Relaxed structures from a DFT study of P at the Σ19 (116)[1-10] symmetric tilt grain boundary in bcc Mo

They can include metastable forms and reference structures, such as a clean host or a free molecule. Learned potentials proposed many of the starting structures, and made any amorphous part.

A periodic cell (Mo108P), relaxed in r2SCAN with the first 14 atoms held:
109
Lattice="4.4559 6.867 0 -4.4559 6.867 0 0 0 28.1963" pbc="T T T"
Mo 1.114 2.808 0.49
Mo -1.114 4.983 0.503
Mo 1.114 9.675 0.49
Mo -1.114 11.85 0.503
Mo -3.342 7.111 1.03
Mo 1.114 7.111 1.03
Mo -1.114 2.448 1.872
Mo -1.114 9.315 1.872
Mo -1.114 6.894 26.593
Mo 3.342 6.894 26.593
Mo 1.114 4.845 27.133
Mo 1.114 11.712 27.133
Mo -1.114 2.544 27.307
Mo -1.114 9.411 27.307
Mo 1.115 4.7 2.189
Mo 1.115 11.568 2.19
Mo -1.113 6.805 2.624
Mo 3.342 6.804 2.624
Mo 1.115 2.079 3.304
Mo 1.115 8.945 3.303
Mo -1.114 4.296 3.72
Mo -1.113 11.163 3.72
Mo -3.341 6.447 4.207
Mo 1.115 6.446 4.207
Mo -1.112 1.735 4.784
Mo -1.113 8.602 4.785
Mo 1.116 3.92 5.255
Mo 1.115 10.787 5.256
Mo -1.112 6.091 5.735
Mo 3.343 6.091 5.735
Mo -3.34 8.244 6.284
Mo 1.116 8.246 6.279
Mo -1.113 3.551 6.782
Mo -1.111 10.418 6.782
Mo -3.34 5.724 7.278
Mo 1.115 5.721 7.275
Mo -1.112 7.876 7.817
Mo 3.343 7.876 7.817
Mo 1.116 3.181 8.313
Mo 1.116 10.057 8.312
Mo -1.11 5.359 8.797
Mo 3.343 5.358 8.797
Mo -3.338 7.52 9.33
Mo 1.117 7.534 9.3
Mo -1.115 2.819 9.852
Mo -1.106 9.685 9.852
Mo 1.117 4.998 10.274
Mo 1.116 11.893 10.303
Mo -1.116 7.164 10.885
Mo 3.351 7.165 10.883
Mo 1.117 2.39 11.375
Mo 1.117 9.325 11.386
Mo -1.12 4.651 11.78
Mo -1.102 11.517 11.78
Mo 1.123 6.856 12.274
Mo -3.339 6.833 12.463
Mo -1.117 2.038 12.996
Mo -1.109 8.902 12.995
Mo 1.116 4.219 13.143
Mo 1.116 11.2 13.211
P 1.103 6.259 14.55
Mo 1.113 1.886 14.594
Mo -1.12 4.064 14.583
Mo 1.113 8.771 14.639
Mo -1.107 10.928 14.582
Mo -1.245 6.62 15.198
Mo 3.46 6.618 15.194
Mo 1.113 4.336 16.028
Mo 1.111 11.259 16.006
Mo -1.116 2.174 16.331
Mo -1.116 9.041 16.333
Mo -3.346 6.924 16.814
Mo 1.111 6.951 16.907
Mo -1.124 4.776 17.456
Mo -1.109 11.643 17.456
Mo 1.111 2.548 17.887
Mo 1.112 9.446 17.886
Mo -1.124 7.28 18.377
Mo 3.347 7.28 18.377
Mo 1.112 5.112 18.947
Mo 1.112 11.984 18.947
Mo -1.119 2.93 19.416
Mo -1.112 9.798 19.416
Mo -3.344 7.63 19.919
Mo 1.112 7.633 19.92
Mo -1.114 5.474 20.446
Mo 3.339 5.474 20.446
Mo 1.113 3.303 20.95
Mo 1.112 10.174 20.951
Mo -1.116 7.996 21.438
Mo 3.341 7.997 21.438
Mo -3.343 5.845 21.987
Mo 1.113 5.845 21.986
Mo -1.114 3.67 22.472
Mo -1.116 10.537 22.473
Mo -3.343 8.364 22.968
Mo 1.113 8.364 22.966
Mo -1.114 6.198 23.496
Mo 3.342 6.198 23.496
Mo 1.114 4.038 24.016
Mo 1.114 10.904 24.015
Mo -1.114 1.832 24.445
Mo -1.115 8.699 24.444
Mo -3.341 6.559 25.064
Mo 1.114 6.559 25.061
Mo -1.114 4.425 25.533
Mo -1.113 11.292 25.533
Mo 1.114 2.183 25.941
Mo 1.114 9.048 25.941

A periodic cell (Mo108P), relaxed in r2SCAN with the first 14 atoms held:
109
Lattice="4.4559 6.867 0 -4.4559 6.867 0 0 0 28.1963" pbc="T T T"
Mo 1.114 2.808 0.49
Mo -1.114 4.983 0.503
Mo 1.114 9.675 0.49
Mo -1.114 11.85 0.503
Mo -3.342 7.111 1.03
Mo 1.114 7.111 1.03
Mo -1.114 2.448 1.872
Mo -1.114 9.315 1.872
Mo -1.114 6.894 26.593
Mo 3.342 6.894 26.593
Mo 1.114 4.845 27.133
Mo 1.114 11.712 27.133
Mo -1.114 2.544 27.307
Mo -1.114 9.411 27.307
Mo 1.116 4.705 2.192
Mo 1.116 11.571 2.191
Mo -1.113 6.81 2.623
Mo 3.345 6.81 2.625
Mo 1.116 2.089 3.307
Mo 1.116 8.954 3.307
Mo -1.112 4.306 3.72
Mo -1.111 11.173 3.721
Mo -3.339 6.459 4.208
Mo 1.117 6.458 4.208
Mo -1.11 1.751 4.788
Mo -1.109 8.618 4.786
Mo 1.12 3.937 5.258
Mo 1.118 10.805 5.258
Mo -1.109 6.11 5.737
Mo 3.346 6.11 5.738
Mo -3.337 8.266 6.286
Mo 1.12 8.267 6.286
Mo -1.107 3.574 6.78
Mo -1.109 10.442 6.786
Mo -3.336 5.745 7.28
Mo 1.119 5.748 7.281
Mo -1.109 7.905 7.818
Mo 3.35 7.904 7.82
Mo 1.122 3.217 8.314
Mo 1.119 10.084 8.314
Mo -1.107 5.386 8.805
Mo 3.35 5.394 8.807
Mo -3.333 7.563 9.326
Mo 1.119 7.562 9.323
Mo -1.108 2.855 9.84
Mo -1.1 9.729 9.863
Mo 1.124 5.036 10.3
Mo 1.127 11.914 10.303
Mo -1.096 7.204 10.874
Mo 3.351 7.202 10.889
Mo 1.131 2.47 11.369
Mo 1.119 9.35 11.382
Mo -1.116 4.689 11.803
Mo -1.098 11.578 11.812
Mo -3.259 6.873 12.399
Mo 1.061 6.874 12.357
Mo -1.085 2.063 12.916
Mo -1.099 8.947 12.992
Mo 1.075 4.337 13.206
Mo 1.13 11.216 13.228
Mo 1.137 1.929 14.612
Mo -1.142 3.957 14.615
P 1.836 6.277 14.622
Mo 1.107 8.719 14.624
Mo -1.129 10.941 14.622
Mo -0.174 13.422 14.636
Mo -1.227 6.547 15.054
Mo 1.062 4.356 16.033
Mo 1.121 11.207 16.026
Mo -1.091 2.076 16.342
Mo -1.111 8.997 16.307
Mo -3.269 6.887 16.848
Mo 1.054 6.895 16.889
Mo -1.11 11.617 17.444
Mo -1.127 4.712 17.452
Mo 1.112 2.518 17.893
Mo 1.116 9.391 17.881
Mo -1.108 7.243 18.369
Mo 3.342 7.24 18.374
Mo 1.114 5.077 18.955
Mo 1.119 11.948 18.959
Mo -1.116 2.899 19.418
Mo -1.109 9.777 19.4
Mo -3.34 7.612 19.929
Mo 1.11 7.608 19.927
Mo -1.113 5.442 20.439
Mo 3.342 5.449 20.443
Mo 1.115 3.283 20.951
Mo 1.112 10.148 20.951
Mo -1.116 7.968 21.431
Mo 3.344 7.97 21.432
Mo -3.343 5.82 21.991
Mo 1.116 5.822 21.988
Mo -1.112 3.646 22.472
Mo -1.115 10.513 22.468
Mo -3.341 8.345 22.971
Mo 1.115 8.345 22.969
Mo -1.114 6.181 23.494
Mo 3.342 6.181 23.495
Mo 1.115 4.023 24.016
Mo 1.115 10.891 24.015
Mo -1.114 1.819 24.441
Mo -1.113 8.687 24.442
Mo 1.114 6.549 25.064
Mo -3.341 6.551 25.063
Mo -1.113 4.416 25.531
Mo -1.113 11.284 25.53
Mo 1.115 2.176 25.942
Mo 1.114 9.041 25.943

A periodic cell (Mo107P), relaxed in r2SCAN with the first 14 atoms held:
108
Lattice="4.4559 6.867 0 -4.4559 6.867 0 0 0 28.1963" pbc="T T T"
Mo 1.114 2.808 0.49
Mo -1.114 4.983 0.503
Mo 1.114 9.675 0.49
Mo -1.114 11.85 0.503
Mo -3.342 7.111 1.03
Mo 1.114 7.111 1.03
Mo -1.114 2.448 1.872
Mo -1.114 9.315 1.872
Mo -1.114 6.894 26.593
Mo 3.342 6.894 26.593
Mo 1.114 4.845 27.133
Mo 1.114 11.712 27.133
Mo -1.114 2.544 27.307
Mo -1.114 9.411 27.307
Mo 1.115 4.707 2.212
Mo 1.114 11.573 2.212
Mo -1.114 6.815 2.656
Mo 3.342 6.814 2.656
Mo 1.114 2.096 3.334
Mo 1.114 8.963 3.334
Mo -1.114 4.308 3.753
Mo -1.114 11.175 3.753
Mo -3.343 6.465 4.246
Mo 1.115 6.465 4.247
Mo -1.113 1.759 4.826
Mo -1.113 8.626 4.827
Mo 1.115 3.945 5.305
Mo 1.114 10.812 5.305
Mo -1.113 6.119 5.792
Mo 3.342 6.118 5.797
Mo -3.341 8.279 6.342
Mo 1.114 8.279 6.343
Mo -1.114 3.589 6.846
Mo -1.113 10.456 6.85
Mo -3.342 5.762 7.346
Mo 1.115 5.762 7.347
Mo -1.113 7.919 7.896
Mo 3.343 7.921 7.892
Mo 1.116 3.233 8.385
Mo 1.113 10.1 8.385
Mo -1.113 5.403 8.887
Mo 3.343 5.403 8.904
Mo -3.337 7.575 9.415
Mo 1.112 7.575 9.416
Mo -1.113 2.882 9.932
Mo -1.113 9.745 9.942
Mo 1.12 5.079 10.395
Mo 1.111 11.946 10.396
Mo -1.112 7.226 10.992
Mo 3.344 7.221 10.978
Mo 1.116 2.502 11.469
Mo 1.115 9.369 11.47
Mo -1.113 4.744 11.881
Mo -1.113 11.609 11.942
Mo -3.333 6.9 12.54
Mo 1.106 6.9 12.542
Mo -1.113 2.06 13.022
Mo -1.113 8.985 13.088
Mo 1.169 4.383 13.292
Mo 1.061 11.251 13.293
Mo 1.084 1.881 14.617
Mo -1.113 4.041 14.582
Mo 1.147 8.747 14.616
P -1.113 10.956 14.634
Mo -1.114 6.636 15.047
Mo 3.342 6.558 14.97
Mo 1.129 4.374 15.945
Mo 1.097 11.239 15.946
Mo -1.114 9.053 16.217
Mo -1.114 2.143 16.277
Mo -3.33 6.912 16.686
Mo 1.1 6.912 16.686
Mo -1.115 11.633 17.312
Mo -1.115 4.778 17.383
Mo 1.108 2.548 17.81
Mo 1.119 9.415 17.81
Mo -1.115 7.262 18.282
Mo 3.342 7.261 18.279
Mo 1.118 5.116 18.864
Mo 1.11 11.983 18.865
Mo -1.114 2.929 19.346
Mo -1.114 9.789 19.343
Mo -3.342 7.62 19.828
Mo 1.115 7.62 19.828
Mo -1.114 5.467 20.379
Mo 3.342 5.46 20.353
Mo 1.116 3.298 20.887
Mo 1.112 10.165 20.887
Mo -1.114 7.99 21.373
Mo 3.342 7.988 21.373
Mo -3.343 5.837 21.932
Mo 1.115 5.837 21.932
Mo -1.114 3.662 22.422
Mo -1.114 10.53 22.419
Mo -3.341 8.356 22.917
Mo 1.114 8.357 22.918
Mo 3.343 6.19 23.447
Mo -1.113 6.19 23.456
Mo 1.115 4.031 23.98
Mo 1.114 10.898 23.98
Mo -1.114 1.828 24.413
Mo -1.114 8.696 24.411
Mo -3.342 6.556 25.033
Mo 1.115 6.556 25.033
Mo -1.113 4.42 25.509
Mo -1.113 11.288 25.509
Mo 1.114 2.18 25.917
Mo 1.114 9.046 25.918

A periodic cell (Mo108P), relaxed in r2SCAN with the first 14 atoms held:
109
Lattice="4.4559 6.867 0 -4.4559 6.867 0 0 0 28.1963" pbc="T T T"
Mo 1.114 2.808 0.49
Mo -1.114 4.983 0.503
Mo 1.114 9.675 0.49
Mo -1.114 11.85 0.503
Mo -3.342 7.111 1.03
Mo 1.114 7.111 1.03
Mo -1.114 2.448 1.872
Mo -1.114 9.315 1.872
Mo -1.114 6.894 26.593
Mo 3.342 6.894 26.593
Mo 1.114 4.845 27.133
Mo 1.114 11.712 27.133
Mo -1.114 2.544 27.307
Mo -1.114 9.411 27.307
Mo 1.114 4.687 2.191
Mo 1.114 11.553 2.191
Mo -1.115 6.787 2.617
Mo 3.341 6.787 2.621
Mo 1.114 2.046 3.298
Mo 1.113 8.913 3.298
Mo -1.114 4.262 3.718
Mo -1.114 11.131 3.717
Mo -3.343 6.407 4.205
Mo 1.113 6.407 4.205
Mo -1.113 8.552 4.775
Mo 3.342 8.552 4.778
Mo 1.115 3.866 5.251
Mo 1.114 10.733 5.251
Mo -1.114 6.032 5.73
Mo 3.342 6.033 5.732
Mo -3.342 8.176 6.279
Mo 1.115 8.176 6.28
Mo -1.114 3.481 6.774
Mo -1.114 10.344 6.771
Mo -3.343 5.645 7.269
Mo 1.115 5.644 7.269
Mo -1.113 7.788 7.803
Mo 3.343 7.792 7.806
Mo 1.109 3.086 8.302
Mo 1.119 9.953 8.302
Mo -1.113 5.267 8.779
Mo 3.343 5.26 8.775
Mo -3.337 7.42 9.328
Mo 1.112 7.42 9.329
Mo -1.112 2.716 9.838
Mo -1.112 9.543 9.82
Mo 1.103 4.907 10.264
Mo 1.128 11.774 10.262
Mo 3.344 7.066 10.821
Mo -1.109 7.047 10.893
Mo 1.111 2.3 11.384
Mo 1.12 9.167 11.387
Mo -1.112 4.519 11.742
Mo -1.115 11.292 11.681
Mo -3.245 6.731 12.46
Mo 1.034 6.728 12.467
Mo -1.113 1.965 13.063
Mo -1.113 8.81 13.091
Mo 1.107 4.169 13.156
P 3.358 6.278 13.188
Mo 1.116 11.04 13.155
Mo -1.119 4.228 14.548
Mo -1.118 11.03 14.584
Mo 1.115 1.997 14.685
Mo 1.105 8.866 14.684
Mo -1.12 6.749 15.23
Mo 3.326 6.78 15.461
Mo 1.102 4.542 15.969
Mo 1.114 11.411 15.969
Mo -1.12 2.352 16.344
Mo -1.12 9.155 16.325
Mo -3.336 7.058 16.828
Mo 1.093 7.058 16.83
Mo -1.12 4.907 17.434
Mo -1.121 11.749 17.456
Mo 1.107 2.692 17.872
Mo 1.108 9.56 17.872
Mo -1.121 7.391 18.383
Mo 3.335 7.406 18.426
Mo -3.348 5.224 18.936
Mo 1.109 5.223 18.936
Mo -1.119 3.044 19.416
Mo -1.119 9.904 19.41
Mo -3.346 7.728 19.909
Mo 1.109 7.728 19.908
Mo -1.118 5.566 20.444
Mo 3.338 5.563 20.446
Mo 1.109 3.388 20.946
Mo 1.11 10.255 20.945
Mo -1.118 8.077 21.44
Mo 3.337 8.079 21.449
Mo -3.345 5.916 21.986
Mo 1.11 5.916 21.986
Mo -1.117 3.736 22.471
Mo -1.117 10.603 22.471
Mo -3.344 8.424 22.962
Mo 1.111 8.424 22.963
Mo -1.116 6.25 23.498
Mo 3.34 6.249 23.498
Mo 1.112 4.083 24.012
Mo 1.112 10.95 24.012
Mo -1.116 1.874 24.445
Mo -1.116 8.741 24.443
Mo -3.343 6.589 25.064
Mo 1.112 6.589 25.064
Mo -1.115 4.45 25.536
Mo -1.115 11.316 25.536
Mo 1.113 2.206 25.938
Mo 1.113 9.072 25.938

A periodic cell (Mo107P), relaxed in r2SCAN with the first 14 atoms held:
108
Lattice="4.4559 6.867 0 -4.4559 6.867 0 0 0 28.1963" pbc="T T T"
Mo 1.114 2.808 0.49
Mo -1.114 4.983 0.503
Mo 1.114 9.675 0.49
Mo -1.114 11.85 0.503
Mo -3.342 7.111 1.03
Mo 1.114 7.111 1.03
Mo -1.114 2.448 1.872
Mo -1.114 9.315 1.872
Mo -1.114 6.894 26.593
Mo 3.342 6.894 26.593
Mo 1.114 4.845 27.133
Mo 1.114 11.712 27.133
Mo -1.114 2.544 27.307
Mo -1.114 9.411 27.307
Mo 1.115 4.681 2.214
Mo 1.114 11.547 2.214
Mo -1.114 6.785 2.647
Mo 3.342 6.785 2.647
Mo 1.114 2.044 3.327
Mo 1.114 8.909 3.325
Mo -1.113 4.254 3.749
Mo -1.114 11.12 3.749
Mo -3.342 6.399 4.242
Mo 1.114 6.397 4.25
Mo -1.113 8.542 4.818
Mo 3.342 8.543 4.817
Mo 1.115 3.854 5.301
Mo 1.115 10.722 5.298
Mo -1.112 6.02 5.781
Mo 3.341 6.02 5.781
Mo -3.341 8.162 6.34
Mo 1.115 8.161 6.34
Mo -1.111 3.465 6.831
Mo -1.115 10.332 6.832
Mo -3.341 5.629 7.332
Mo 1.115 5.622 7.359
Mo -1.113 7.77 7.888
Mo 3.342 7.769 7.887
Mo 1.115 3.068 8.372
Mo 1.114 9.942 8.369
Mo -1.11 5.253 8.854
Mo 3.339 5.254 8.854
Mo -3.34 7.39 9.418
Mo 1.115 7.39 9.422
Mo -1.118 2.673 9.904
Mo -1.107 9.54 9.904
Mo 1.115 11.768 10.336
Mo 1.116 4.884 10.407
Mo -1.12 7.014 11.015
Mo 3.352 7.015 11.015
Mo 1.115 9.113 11.43
Mo 1.115 2.278 11.489
Mo -1.095 4.468 11.781
Mo -1.131 11.337 11.782
Mo -3.341 6.705 12.621
Mo 1.114 6.642 12.691
Mo -1.144 1.925 13.084
P 1.115 4.146 13.092
Mo -1.084 8.791 13.084
Mo 1.114 10.979 13.144
Mo -1.056 4.327 14.437
Mo -1.171 11.192 14.438
Mo 1.114 2.069 14.61
Mo 1.114 8.897 14.666
Mo -1.127 6.84 15.167
Mo 3.355 6.84 15.165
Mo 1.114 4.659 15.782
Mo 1.114 11.52 15.858
Mo -1.113 2.415 16.244
Mo -1.115 9.281 16.245
Mo -3.343 7.138 16.712
Mo 1.114 7.136 16.72
Mo -1.11 4.982 17.328
Mo -1.118 11.849 17.328
Mo 1.114 2.774 17.773
Mo 1.114 9.642 17.786
Mo -1.117 7.464 18.297
Mo 3.344 7.464 18.296
Mo -3.342 5.284 18.839
Mo 1.114 5.285 18.816
Mo -1.112 3.104 19.333
Mo -1.115 9.971 19.333
Mo -3.342 7.784 19.823
Mo 1.115 7.787 19.825
Mo -1.112 5.618 20.368
Mo 3.341 5.617 20.368
Mo 1.114 3.439 20.87
Mo 1.115 10.305 20.875
Mo -1.114 8.124 21.376
Mo 3.343 8.124 21.376
Mo -3.342 5.957 21.924
Mo 1.115 5.956 21.918
Mo -1.113 3.774 22.414
Mo -1.114 10.641 22.415
Mo -3.341 8.458 22.91
Mo 1.115 8.458 22.911
Mo -1.112 6.279 23.454
Mo 3.342 6.278 23.454
Mo 1.114 4.108 23.972
Mo 1.115 10.974 23.973
Mo -1.113 1.898 24.408
Mo -1.114 8.765 24.409
Mo -3.342 6.605 25.032
Mo 1.115 6.605 25.032
Mo -1.113 4.463 25.511
Mo -1.113 11.329 25.511
Mo 1.114 2.22 25.912
Mo 1.114 9.085 25.913

A periodic cell (Mo108P), relaxed in r2SCAN with the first 14 atoms held:
109
Lattice="4.4559 6.867 0 -4.4559 6.867 0 0 0 28.1963" pbc="T T T"
Mo 1.114 2.808 0.49
Mo -1.114 4.983 0.503
Mo 1.114 9.675 0.49
Mo -1.114 11.85 0.503
Mo -3.342 7.111 1.03
Mo 1.114 7.111 1.03
Mo -1.114 2.448 1.872
Mo -1.114 9.315 1.872
Mo -1.114 6.894 26.593
Mo 3.342 6.894 26.593
Mo 1.114 4.845 27.133
Mo 1.114 11.712 27.133
Mo -1.114 2.544 27.307
Mo -1.114 9.411 27.307
Mo 1.114 4.712 2.186
Mo 1.114 11.578 2.187
Mo -1.115 6.819 2.618
Mo 3.342 6.818 2.62
Mo 1.114 2.102 3.308
Mo 1.114 8.969 3.307
Mo -1.114 4.323 3.715
Mo -1.114 11.189 3.716
Mo -3.343 6.478 4.206
Mo 1.114 6.478 4.206
Mo -1.114 1.777 4.78
Mo -1.113 8.641 4.782
Mo 1.114 3.964 5.254
Mo 1.113 10.831 5.254
Mo -1.114 6.138 5.73
Mo 3.341 6.138 5.73
Mo -3.341 8.297 6.287
Mo 1.112 8.297 6.287
Mo -1.114 3.613 6.773
Mo -1.114 10.479 6.777
Mo -3.341 5.786 7.277
Mo 1.112 5.786 7.277
Mo -1.114 7.949 7.808
Mo 3.342 7.953 7.796
Mo 1.116 3.26 8.308
Mo 1.111 10.128 8.308
Mo -1.114 5.435 8.793
Mo 3.341 5.438 8.795
Mo -3.338 7.605 9.336
Mo 1.11 7.604 9.336
Mo -1.114 2.918 9.826
Mo -1.114 9.773 9.847
Mo 1.118 5.102 10.3
Mo 1.109 11.969 10.3
Mo 3.342 7.277 10.817
Mo -1.114 7.256 10.869
Mo 1.128 2.546 11.375
Mo 1.101 9.413 11.375
Mo -1.114 4.785 11.795
Mo -1.114 11.614 11.782
Mo -3.308 6.937 12.429
Mo 1.081 6.938 12.43
Mo -1.115 2.211 12.873
Mo -1.114 8.987 13.014
Mo 1.122 4.411 13.223
Mo 1.106 11.279 13.222
Mo 3.344 6.665 13.745
Mo 1.14 1.923 14.573
Mo -1.115 4.065 14.594
Mo 1.087 8.791 14.572
Mo -1.115 10.963 14.663
Mo -1.116 6.623 15.095
Mo 1.089 4.338 16.023
P 3.34 6.358 16.031
Mo 1.137 11.205 16.022
Mo -1.115 2.052 16.256
Mo -1.115 8.974 16.299
Mo -3.289 6.86 16.824
Mo 1.058 6.861 16.823
Mo -1.115 4.673 17.444
Mo -1.115 11.439 17.574
Mo 1.094 2.481 17.867
Mo 1.131 9.349 17.867
Mo -1.115 7.203 18.354
Mo 3.34 7.213 18.441
Mo 1.091 5.044 18.976
Mo 1.135 11.911 18.976
Mo -1.115 2.862 19.412
Mo -1.115 9.688 19.449
Mo -3.343 7.559 19.926
Mo 1.113 7.559 19.926
Mo -1.115 5.408 20.443
Mo 3.341 5.399 20.469
Mo 1.108 3.235 20.956
Mo 1.118 10.101 20.956
Mo -1.115 7.928 21.442
Mo 3.341 7.935 21.442
Mo -3.344 5.79 21.997
Mo 1.114 5.79 21.998
Mo -1.115 3.618 22.476
Mo -1.115 10.482 22.483
Mo -3.343 8.316 22.975
Mo 1.115 8.317 22.976
Mo -1.114 6.156 23.498
Mo 3.342 6.157 23.501
Mo 1.113 4 24.019
Mo 1.114 10.867 24.019
Mo -1.114 1.799 24.448
Mo -1.115 8.665 24.45
Mo -3.342 6.535 25.066
Mo 1.114 6.535 25.066
Mo -1.114 4.404 25.534
Mo -1.114 11.272 25.536
Mo 1.113 2.164 25.946
Mo 1.114 9.029 25.948

A slab (Mo108P), relaxed in r2SCAN with the first 14 atoms held:
109
Lattice="4.4559 6.867 0 -4.4559 6.867 0 0 0 39.98" pbc="T T F"
Mo -1.113 6.954 18.646
Mo 3.343 6.954 18.646
Mo 1.115 4.88 19.193
Mo 1.115 11.747 19.193
Mo -1.113 2.616 19.312
Mo -1.113 9.483 19.312
Mo 1.115 2.745 20.704
Mo -1.113 4.949 20.741
Mo 1.115 9.612 20.704
Mo -1.113 11.816 20.741
Mo -3.341 7.062 21.288
Mo 1.115 7.062 21.288
Mo -1.113 2.389 22.086
Mo -1.113 9.256 22.086
Mo -1.114 4.175 6.501
Mo -1.114 11.042 6.501
Mo 1.114 1.93 7
Mo 1.114 8.797 7
Mo -1.114 6.521 7.424
Mo 3.342 6.521 7.424
Mo 1.114 4.431 7.796
Mo 1.114 11.298 7.796
Mo -1.114 2.312 8.276
Mo -1.114 9.179 8.276
Mo -3.342 7 8.816
Mo 1.114 7 8.816
Mo -1.114 4.84 9.398
Mo -1.114 11.707 9.398
Mo 1.114 2.672 9.898
Mo 1.114 9.539 9.898
Mo -1.114 7.36 10.407
Mo 3.342 7.36 10.407
Mo -3.341 5.188 10.885
Mo 1.114 5.188 10.885
Mo -1.113 3.009 11.396
Mo -1.113 9.876 11.396
Mo -3.341 7.708 11.908
Mo 1.114 7.708 11.908
Mo -1.113 5.547 12.441
Mo 3.342 5.547 12.441
Mo 1.115 3.386 12.954
Mo 1.115 10.253 12.954
Mo -1.113 8.074 13.437
Mo 3.342 8.074 13.437
Mo -3.341 5.916 13.975
Mo 1.115 5.916 13.975
Mo -1.113 3.743 14.47
Mo -1.113 10.61 14.47
Mo -3.341 8.43 14.959
Mo 1.115 8.43 14.959
Mo -1.113 6.265 15.511
Mo 3.343 6.265 15.511
Mo 1.115 4.111 16.024
Mo 1.115 10.978 16.024
Mo -1.113 1.899 16.449
Mo -1.113 8.766 16.449
Mo -3.341 6.627 17.088
Mo 1.115 6.627 17.088
Mo -1.113 4.501 17.548
Mo -1.113 11.368 17.548
Mo 1.115 2.259 17.934
Mo 1.115 9.126 17.933
Mo 1.115 4.636 22.433
Mo 1.115 11.504 22.433
Mo -1.113 6.748 22.876
Mo 3.343 6.748 22.876
Mo 1.115 2.021 23.544
Mo 1.115 8.888 23.542
Mo -1.113 4.235 23.961
Mo -1.113 11.102 23.961
Mo -3.341 6.386 24.46
Mo 1.115 6.385 24.462
Mo -1.114 8.545 25.033
Mo 3.344 8.545 25.033
Mo 1.115 3.863 25.511
Mo 1.115 10.73 25.512
Mo -1.114 6.036 26.003
Mo 3.344 6.036 26.003
Mo -3.341 8.195 26.545
Mo 1.115 8.193 26.536
Mo -1.114 3.508 27.031
Mo -1.112 10.375 27.031
Mo -3.341 5.67 27.538
Mo 1.115 5.667 27.544
Mo -1.114 7.821 28.078
Mo 3.344 7.821 28.078
Mo 1.115 3.124 28.591
Mo 1.115 9.994 28.578
Mo -1.112 5.296 29.098
Mo 3.342 5.296 29.098
Mo -3.341 7.451 29.596
Mo 1.115 7.471 29.562
Mo -1.127 2.782 30.092
Mo -1.098 9.649 30.092
Mo 1.115 4.979 30.605
Mo 1.115 11.813 30.58
Mo -1.114 7.11 31.166
Mo 3.345 7.11 31.166
Mo 1.115 2.446 31.647
Mo 1.115 9.288 31.674
Mo -1.118 4.559 32.169
Mo -1.107 11.426 32.169
Mo 1.115 6.727 32.553
Mo -3.341 6.671 32.653
Mo -1.08 2.103 33.051
Mo -1.145 8.97 33.051
Mo 1.116 4.205 33.478
Mo 1.116 11.044 33.479
P 1.115 1.769 34.156

A slab (Mo107P), relaxed in r2SCAN with the first 14 atoms held:
108
Lattice="4.4559 6.867 0 -4.4559 6.867 0 0 0 39.98" pbc="T T F"
Mo -1.113 6.954 18.646
Mo 3.343 6.954 18.646
Mo 1.115 4.88 19.193
Mo 1.115 11.747 19.193
Mo -1.113 2.616 19.312
Mo -1.113 9.483 19.312
Mo 1.115 2.745 20.704
Mo -1.113 4.949 20.741
Mo 1.115 9.612 20.704
Mo -1.113 11.816 20.741
Mo -3.341 7.062 21.288
Mo 1.115 7.062 21.288
Mo -1.113 2.389 22.086
Mo -1.113 9.256 22.086
Mo -1.113 4.161 6.517
P -1.113 11.078 6.755
Mo 1.102 1.913 7.001
Mo 1.128 8.779 7.001
Mo -1.113 6.539 7.433
Mo 3.343 6.587 7.451
Mo 1.077 4.413 7.804
Mo 1.153 11.28 7.804
Mo -1.113 2.307 8.282
Mo -1.113 9.115 8.306
Mo -3.351 7.002 8.816
Mo 1.125 7.002 8.816
Mo -1.113 11.696 9.346
Mo -1.113 4.855 9.404
Mo 1.109 2.674 9.902
Mo 1.12 9.541 9.902
Mo -1.113 7.354 10.405
Mo 3.343 7.363 10.415
Mo -3.347 5.181 10.891
Mo 1.121 5.181 10.891
Mo -1.113 3.005 11.398
Mo -1.113 9.87 11.392
Mo -3.341 7.7 11.91
Mo 1.115 7.7 11.91
Mo -1.113 5.539 12.445
Mo 3.343 5.538 12.415
Mo 1.115 3.382 12.956
Mo 1.115 10.249 12.956
Mo -1.113 8.074 13.435
Mo 3.343 8.073 13.447
Mo -3.343 5.915 13.982
Mo 1.116 5.915 13.982
Mo -1.113 3.739 14.471
Mo -1.113 10.607 14.469
Mo -3.341 8.427 14.963
Mo 1.115 8.427 14.963
Mo -1.113 6.263 15.513
Mo 3.343 6.261 15.505
Mo 1.115 4.11 16.025
Mo 1.115 10.977 16.025
Mo -1.113 8.765 16.447
Mo -1.113 1.896 16.453
Mo -3.341 6.625 17.092
Mo 1.115 6.625 17.092
Mo -1.113 4.499 17.547
Mo -1.113 11.367 17.546
Mo 1.116 2.257 17.934
Mo 1.114 9.124 17.934
Mo 1.115 4.637 22.432
Mo 1.115 11.504 22.432
Mo -1.113 6.749 22.875
Mo 3.343 6.748 22.874
Mo 1.115 2.021 23.543
Mo 1.115 8.888 23.543
Mo -1.113 4.238 23.96
Mo -1.113 11.104 23.959
Mo -3.341 6.387 24.459
Mo 1.115 6.387 24.459
Mo -1.113 8.546 25.033
Mo 3.343 8.546 25.033
Mo 1.115 3.865 25.512
Mo 1.115 10.731 25.512
Mo -1.113 6.036 26.003
Mo 3.343 6.036 26.003
Mo -3.341 8.194 26.544
Mo 1.115 8.194 26.544
Mo -1.113 3.506 27.027
Mo -1.113 10.373 27.027
Mo -3.341 5.668 27.538
Mo 1.115 5.668 27.538
Mo -1.113 7.827 28.075
Mo 3.343 7.827 28.075
Mo 1.115 3.128 28.584
Mo 1.115 9.995 28.584
Mo -1.113 5.307 29.095
Mo 3.343 5.307 29.095
Mo -3.341 7.478 29.573
Mo 1.115 7.478 29.573
Mo -1.113 2.79 30.083
Mo -1.113 9.657 30.083
Mo 1.115 4.958 30.582
Mo 1.115 11.825 30.582
Mo -1.113 7.117 31.165
Mo 3.343 7.117 31.165
Mo 1.115 2.429 31.704
Mo 1.115 9.296 31.704
Mo -1.113 4.549 32.183
Mo -1.113 11.416 32.183
Mo -3.341 6.638 32.555
Mo 1.115 6.638 32.555
Mo -1.113 2.055 32.981
Mo -1.113 8.922 32.981
Mo 1.115 4.291 33.478
Mo 1.115 11.158 33.479
